Relaxed structures: Im-3m Li(100) on P3121 GeO2(10-11)

3 cells of Li(100) on 1 of GeO2(10-11), with [01-1] along [1-210]; the film is strained by +0.3% and −3.9% in the plane and +3.8% along its normal. The learned potential PET-MAD placed the film on the substrate, for up to three pairs of terminations. DFT then relaxed up to 6 Å on each side of the interface, with the rest of the substrate held and the rest of the film rigid, and the same atoms of each slab alone.

The interface (Ge18Li21O36), relaxed in r2SCAN+rVV10:
75
Lattice="4.9275 0 0 -2.4637 7.081 0 0 0 44.8" pbc="T T F"
O 1.524 1.927 6.974
O -0.445 4.033 7.683
Ge 0.605 2.662 8.125
O 2.32 5.785 8.27
Ge -1.002 5.257 8.721
O -0.179 6.808 8.819
O -0.537 1.62 9.13
Ge 1.492 7.062 9.073
O 1.402 3.348 9.61
O -1.032 4.797 10.431
O 1.804 6.716 11.027
Ge 1.156 2.746 11.203
O 2.004 1.218 11.503
Ge 2.807 5.279 11.665
O -0.425 2.464 11.889
Ge 3.618 1 12.091
O 1.726 4.053 12.235
O -1.168 5.784 13.022
O 3.76 0.464 13.733
O 1.726 2.195 14.52
Ge -1.364 5.299 14.695
O -0.559 3.769 14.985
Ge 2.727 0.869 15.08
O 1.905 5.05 15.176
Ge 1.1 3.521 15.466
O -0.737 6.625 15.64
O 3.76 1.275 16.427
O 1.296 3.035 17.139
O -0.737 4.766 17.925
Ge 3.564 0.789 18.1
O 1.905 6.341 18.39
Ge 0.264 3.441 18.486
O 1.905 0.541 18.581
Ge -1.364 6.092 18.871
O 4.19 2.115 19.046
O 1.296 3.846 19.833
O -1.168 5.607 20.544
O 4.17 0.239 21.341
Ge 1.071 3.36 21.497
O 1.86 1.824 21.821
O -0.596 3.116 21.945
Ge 2.709 5.986 21.882
Ge 3.537 1.587 22.238
O 1.704 4.673 22.446
O -1.212 6.351 23.269
O 3.72 1.173 23.937
O 1.611 2.957 24.891
Ge -1.506 5.923 24.935
Ge 2.687 1.641 25.251
O -0.685 4.481 25.52
O 1.757 5.79 25.49
O 1.635 0.255 25.814
Ge 1.06 4.178 26.171
O 3.606 1.719 26.748
Li 0.486 1.314 27.027
Li 0.785 6.785 26.951
Li 3.607 3.633 27.172
Li 3.258 1.605 28.738
Li 1.044 4.133 28.832
Li -1.52 6.22 29.163
Li 0.874 1.69 30.634
Li 3.442 3.885 30.719
Li 0.939 6.405 30.718
Li 3.39 1.635 32.574
Li 0.927 3.996 32.574
Li -1.537 6.356 32.574
Li 0.924 1.638 34.323
Li 3.388 3.998 34.323
Li 0.924 6.358 34.323
Li 3.386 1.642 36.08
Li 0.922 4.002 36.08
Li -1.541 6.363 36.08
Li 0.919 1.643 37.99
Li 3.382 4.004 37.99
Li 0.919 6.364 37.99

The strained slab of Im-3m Li(100) alone (Li21), relaxed in r2SCAN+rVV10:
21
Lattice="4.9275 0 0 -2.4637 7.081 0 0 0 24" pbc="T T F"
Li 0.901 1.651 6.505
Li 3.364 4.013 6.505
Li 0.9 6.372 6.51
Li 3.366 1.652 8.44
Li 0.902 4.006 8.439
Li -1.562 6.371 8.438
Li 0.904 1.645 10.238
Li 3.368 4.009 10.238
Li 0.904 6.366 10.235
Li 3.369 1.643 11.98
Li 0.906 4.004 11.98
Li -1.558 6.364 11.98
Li 0.903 1.646 13.729
Li 3.367 4.006 13.729
Li 0.903 6.366 13.729
Li 3.365 1.65 15.486
Li 0.901 4.011 15.486
Li -1.562 6.371 15.486
Li 0.898 1.652 17.396
Li 3.362 4.012 17.396
Li 0.898 6.372 17.396
